Relaxed structures from a DFT study of the aqueous cleavage of the Ta-O bond of TaO(OH)2-OTaO(OH)2 (a cluster model of Ta2O5) by NH2OH (by its O); 3 further explicit waters

They can include metastable forms and fragments. Learned potentials proposed many of the starting structures.

The reactants' complex (13 H, 1 N, 11 O and 2 Ta atoms, singlet), relaxed in B3LYP-D4 in a continuum of water:
27
pbc="F F F"
O 0.762 -1.729 2.328
Ta -0.035 -1.815 0.731
O 1.386 -1.975 -0.712
O -0.312 -3.767 0.574
O -0.12 0.073 0.174
Ta -0.989 1.786 0.225
O -0.193 2.4 1.836
O -0.018 2.07 -1.524
O -1.894 3.469 -0.173
O 2.063 0.902 -2.429
N 1.642 -0.373 -2.819
O -2.024 -1.61 0.979
O 1.128 0.73 3.409
O -2.685 0.912 0.51
H 1.726 -2.864 -0.894
H -0.764 -4.174 -0.18
H -0.181 2.913 -1.973
H -2.253 3.947 -0.932
H 0.761 -0.324 -3.355
H 1.523 -1.03 -1.971
H 2.364 -0.76 -3.441
H -2.577 -2.382 1.164
H 0.756 0.707 4.304
H 1.236 1.365 -2.038
H 0.304 1.779 2.452
H 0.996 -0.187 3.047
H -2.602 -0.064 0.708

The products' complex (13 H, 1 N, 11 O and 2 Ta atoms, singlet), relaxed in B3LYP-D4 in a continuum of water:
27
pbc="F F F"
O -1.719 1.023 1.049
Ta -2.368 -0.363 0.157
O -0.46 -1.395 -0.205
O -2.591 -1.828 1.424
O -4.257 0.048 -0.041
Ta 2.257 1.185 0.348
O 3.488 2.216 -0.39
O 2.674 1.282 2.258
O 0.649 2.306 0.411
O 1.245 0.368 -1.374
N 0.404 1.189 -2.128
O -2.017 -0.072 -1.799
O 1.071 -2.117 1.818
O 2.873 -0.727 0.326
H 0.217 -0.858 -0.698
H -2.598 -2.761 1.162
H 2.107 0.84 2.909
H -0.215 1.894 0.657
H 0.299 2.107 -1.659
H -0.553 0.741 -2.176
H 0.792 1.323 -3.072
H -2.737 0.354 -2.289
H -4.618 0.947 -0.017
H 1.294 -3.057 1.886
H 1.842 -1.69 1.361
H 0.021 -1.753 0.601
H 2.901 -1.201 -0.519

An intermediate (13 H, 1 N, 11 O and 2 Ta atoms, singlet), relaxed in B3LYP-D4 in a continuum of water:
27
pbc="F F F"
O 0.135 -2.438 2.281
Ta 0.895 -1.653 0.885
O 2.466 -0.597 1.557
O 2.088 -3.085 0.236
O -0.052 0.075 0.686
Ta -0.809 1.56 -0.273
O -1.57 2.562 1.205
O 0.812 2.563 -0.349
O -1.689 2.527 -1.732
O -2.565 0.359 -0.402
N -2.669 -0.937 0.082
O -0.283 -2.065 -0.774
O 3.127 1.876 0.759
O -0.133 0.249 -1.995
H 3.242 -1.096 1.853
H 2.579 -3 -0.595
H 1.695 2.343 0.067
H -2.039 2.195 -2.57
H -2.639 -0.957 1.113
H -1.876 -1.533 -0.281
H -3.566 -1.341 -0.219
H -0.16 -2.929 -1.194
H 2.914 0.963 1.096
H 3.321 2.401 1.55
H -2.437 2.336 1.574
H -0.61 0.34 -2.835
H -0.179 -0.718 -1.724

An intermediate (13 H, 1 N, 11 O and 2 Ta atoms, singlet), relaxed in B3LYP-D4 in a continuum of water:
27
pbc="F F F"
O 2.985 0.831 0.666
Ta 1.722 -0.476 1.377
O 1.234 -2.371 0.881
O 2.914 -1.118 2.771
O 0.728 -0.213 -0.489
Ta -0.219 1.462 -1.454
O 0.46 1.289 -3.075
O -1.482 2.952 -1.675
O -1.256 1.476 0.688
O -1.714 0.038 -1.73
N -2.403 -0.607 -0.711
O 0.461 0.353 2.335
O -1.163 -3.012 -0.183
O 1.213 2.543 -0.599
H 1.572 -3.068 1.463
H 3.67 -1.705 2.616
H -1.562 3.382 -2.539
H -1.643 2.306 1.004
H -2.399 -0.019 0.143
H -1.947 -1.542 -0.497
H -3.376 -0.766 -1.007
H -0.661 1.119 1.414
H 0.577 -1.046 -0.962
H -0.269 -2.823 0.21
H -0.982 -3.502 -1
H 0.988 2.988 0.233
H 2.554 1.53 0.12

A reactant or product on its own (4 H, 1 N, 4 O and 1 Ta atoms, singlet), relaxed in B3LYP-D4 in a continuum of water:
10
pbc="F F F"
N 0.386 0.285 1.579
O 0.538 -1.068 1.148
Ta -0.403 -0.186 -0.406
O -2.145 -0.194 -0.142
O -0.083 -1.611 -1.688
O 0.195 1.459 -1.246
H -0.192 0.331 2.426
H 1.302 0.716 1.747
H 0.815 -1.901 -1.913
H -0.413 2.169 -1.505
